Relaxed surfaces of Gd2CuO4 (I4/mmm)

Miller indices refer to the conventional cell with roughly a = 3.9 Å, c = 11.9 Å. A slab's termination, or an adsorbate's site, needn't be the most stable one. Unless it was free, the lattice is the bulk crystal's, which may come from another functional.

A (103) slab (6 Cu, 12 Gd and 24 O atoms), relaxed in r2SCAN with the first 16 atoms held:
42
Lattice="7.7596 0 0 1.9395 8.3098 0 0 0 23.6883" pbc="T T F"
O 1.94 4.234 10.459
O 5.82 4.234 10.459
O 3.88 7.71 11.152
O 7.759 7.71 11.152
Gd 3.88 5.504 11.706
Gd 7.76 5.504 11.706
Cu 1.94 2.875 11.844
O 3.88 2.875 11.844
Cu 5.82 2.875 11.844
O 7.76 2.875 11.844
Gd 3.88 0.246 11.982
Gd 7.76 0.246 11.982
O 1.94 6.351 12.537
O 5.82 6.351 12.537
O 1.94 1.517 13.229
O 5.82 1.517 13.229
O 1.939 7.191 8.059
O 1.92 2.201 8.35
O 5.845 2.214 8.367
Cu 1.952 5.634 9.025
Gd 3.725 8.282 8.959
Gd 7.919 8.296 8.958
Cu 5.806 5.503 9.08
O 3.951 5.55 9.076
O 7.682 5.558 9.098
Gd 3.87 2.884 9.209
Gd 7.777 3.042 9.187
O 3.881 0.673 9.662
O 7.764 0.927 9.874
O 3.875 4.824 13.814
O 7.759 5.078 14.027
Gd 3.863 2.709 14.502
Gd 7.77 2.867 14.479
O 3.957 0.193 14.59
Cu 5.833 0.248 14.608
O 7.689 0.2 14.613
Cu 1.928 0.117 14.663
Gd 2.094 5.778 14.729
Gd 5.66 5.765 14.73
O 1.96 3.55 15.338
O 5.794 3.537 15.321
O 3.88 6.87 15.629

A (103) slab with OH added as an adsorbate (6 Cu, 12 Gd, 1 H and 25 O atoms, net moment 0.3 μB), relaxed in r2SCAN with the first 27 atoms held:
44
Lattice="7.7596 0 0 1.9395 8.3098 0 0 0 23.6883" pbc="T T F"
O 1.939 7.191 6.809
O 1.92 2.201 7.1
O 5.845 2.214 7.117
Gd 3.725 8.282 7.709
Gd 7.919 8.296 7.708
Cu 5.806 5.503 7.83
Cu 1.952 5.634 7.775
O 3.951 5.55 7.826
O 7.682 5.558 7.848
Gd 7.777 3.042 7.937
Gd 3.87 2.884 7.959
O 3.881 0.673 8.412
O 7.764 0.927 8.624
O 1.94 4.234 9.209
O 5.82 4.234 9.209
O 3.88 7.71 9.902
O 7.759 7.71 9.902
Gd 3.88 5.504 10.456
Gd 7.76 5.504 10.456
Cu 1.94 2.875 10.594
O 3.88 2.875 10.594
Cu 5.82 2.875 10.594
O 7.76 2.875 10.594
Gd 3.88 0.246 10.732
Gd 7.76 0.246 10.732
O 1.94 6.351 11.287
O 5.82 6.351 11.287
O 5.798 1.497 11.944
O 1.963 1.533 11.957
O 3.883 4.868 12.582
O 7.756 4.984 12.648
O 3.871 0.282 13.235
O 7.777 0.341 13.238
Gd 3.87 2.783 13.239
Gd 7.771 2.857 13.224
Cu 1.938 0.177 13.32
Cu 5.829 0.206 13.327
Gd 2.007 5.799 13.494
Gd 5.747 5.8 13.496
O 1.948 3.575 14.09
O 5.811 3.555 14.083
O 3.869 6.988 14.297
O 7.776 7.033 14.535
H 7.807 7.408 15.421

A (103) slab (6 Cu, 12 Gd and 24 O atoms), relaxed in r2SCAN with the first 27 atoms held:
42
Lattice="7.7596 0 0 1.9395 8.3098 0 0 0 23.6883" pbc="T T F"
O 1.939 7.191 6.809
O 1.92 2.201 7.1
O 5.845 2.214 7.117
Gd 3.725 8.282 7.709
Gd 7.919 8.296 7.708
Cu 5.806 5.503 7.83
Cu 1.952 5.634 7.775
O 3.951 5.55 7.826
O 7.682 5.558 7.848
Gd 7.777 3.042 7.937
Gd 3.87 2.884 7.959
O 3.881 0.673 8.412
O 7.764 0.927 8.624
O 1.94 4.234 9.209
O 5.82 4.234 9.209
O 3.88 7.71 9.902
O 7.759 7.71 9.902
Gd 3.88 5.504 10.456
Gd 7.76 5.504 10.456
Cu 1.94 2.875 10.594
O 3.88 2.875 10.594
Cu 5.82 2.875 10.594
O 7.76 2.875 10.594
Gd 3.88 0.246 10.732
Gd 7.76 0.246 10.732
O 1.94 6.351 11.287
O 5.82 6.351 11.287
O 5.808 1.525 11.868
O 1.954 1.519 11.974
O 3.874 4.833 12.565
O 7.76 5.088 12.779
Gd 3.855 2.714 13.228
Gd 7.781 2.871 13.211
O 3.968 0.212 13.322
Cu 5.836 0.292 13.312
O 7.689 0.251 13.333
Cu 1.932 0.131 13.396
Gd 2.094 5.785 13.477
Gd 5.662 5.767 13.474
O 5.798 3.52 14.039
O 1.961 3.558 14.078
O 3.88 6.886 14.365

A (103) slab (6 Cu, 12 Gd and 24 O atoms, net moment 1 μB), relaxed in HSE06+D4 with the first 27 atoms held:
42
Lattice="7.7596 0 0 1.9395 8.3098 0 0 0 23.6883" pbc="T T F"
O 1.939 7.191 6.809
O 1.92 2.201 7.1
O 5.845 2.214 7.117
Gd 3.725 8.282 7.709
Gd 7.919 8.296 7.708
Cu 5.806 5.503 7.83
Cu 1.952 5.634 7.775
O 3.951 5.55 7.826
O 7.682 5.558 7.848
Gd 7.777 3.042 7.937
Gd 3.87 2.884 7.959
O 3.881 0.673 8.412
O 7.764 0.927 8.624
O 1.94 4.234 9.209
O 5.82 4.234 9.209
O 3.88 7.71 9.902
O 7.759 7.71 9.902
Gd 3.88 5.504 10.456
Gd 7.76 5.504 10.456
Cu 1.94 2.875 10.594
O 3.88 2.875 10.594
Cu 5.82 2.875 10.594
O 7.76 2.875 10.594
Gd 3.88 0.246 10.732
Gd 7.76 0.246 10.732
O 1.94 6.351 11.287
O 5.82 6.351 11.287
O 1.965 1.519 11.938
O 5.796 1.506 11.85
O 3.874 4.815 12.539
O 7.76 5.09 12.768
Gd 3.856 2.703 13.194
Gd 7.779 2.868 13.182
O 3.971 0.219 13.32
Cu 5.837 0.304 13.307
O 7.69 0.292 13.319
Cu 1.927 0.125 13.403
Gd 5.652 5.743 13.454
Gd 2.103 5.75 13.457
O 1.961 3.534 14.039
O 5.798 3.503 14.001
O 3.873 6.848 14.331

A (103) slab with OH added as an adsorbate (6 Cu, 12 Gd, 1 H and 25 O atoms, net moment 2 μB), relaxed in HSE06+D4 with the first 27 atoms held:
44
Lattice="7.7596 0 0 1.9395 8.3098 0 0 0 23.6883" pbc="T T F"
O 1.939 7.191 6.809
O 1.92 2.201 7.1
O 5.845 2.214 7.117
Gd 3.725 8.282 7.709
Gd 7.919 8.296 7.708
Cu 5.806 5.503 7.83
Cu 1.952 5.634 7.775
O 3.951 5.55 7.826
O 7.682 5.558 7.848
Gd 7.777 3.042 7.937
Gd 3.87 2.884 7.959
O 3.881 0.673 8.412
O 7.764 0.927 8.624
O 1.94 4.234 9.209
O 5.82 4.234 9.209
O 3.88 7.71 9.902
O 7.759 7.71 9.902
Gd 3.88 5.504 10.456
Gd 7.76 5.504 10.456
Cu 1.94 2.875 10.594
O 3.88 2.875 10.594
Cu 5.82 2.875 10.594
O 7.76 2.875 10.594
Gd 3.88 0.246 10.732
Gd 7.76 0.246 10.732
O 1.94 6.351 11.287
O 5.82 6.351 11.287
O 5.801 1.477 11.948
O 1.96 1.525 11.966
O 3.882 4.857 12.566
O 7.758 4.981 12.636
O 3.884 0.274 13.224
O 7.759 0.326 13.227
Gd 3.866 2.784 13.22
Gd 7.774 2.864 13.2
Cu 1.936 0.173 13.292
Cu 5.827 0.212 13.296
Gd 2.017 5.793 13.474
Gd 5.741 5.79 13.473
O 5.811 3.546 14.045
O 1.95 3.573 14.062
O 3.872 6.982 14.259
O 7.772 7.055 14.495
H 7.782 7.416 15.383
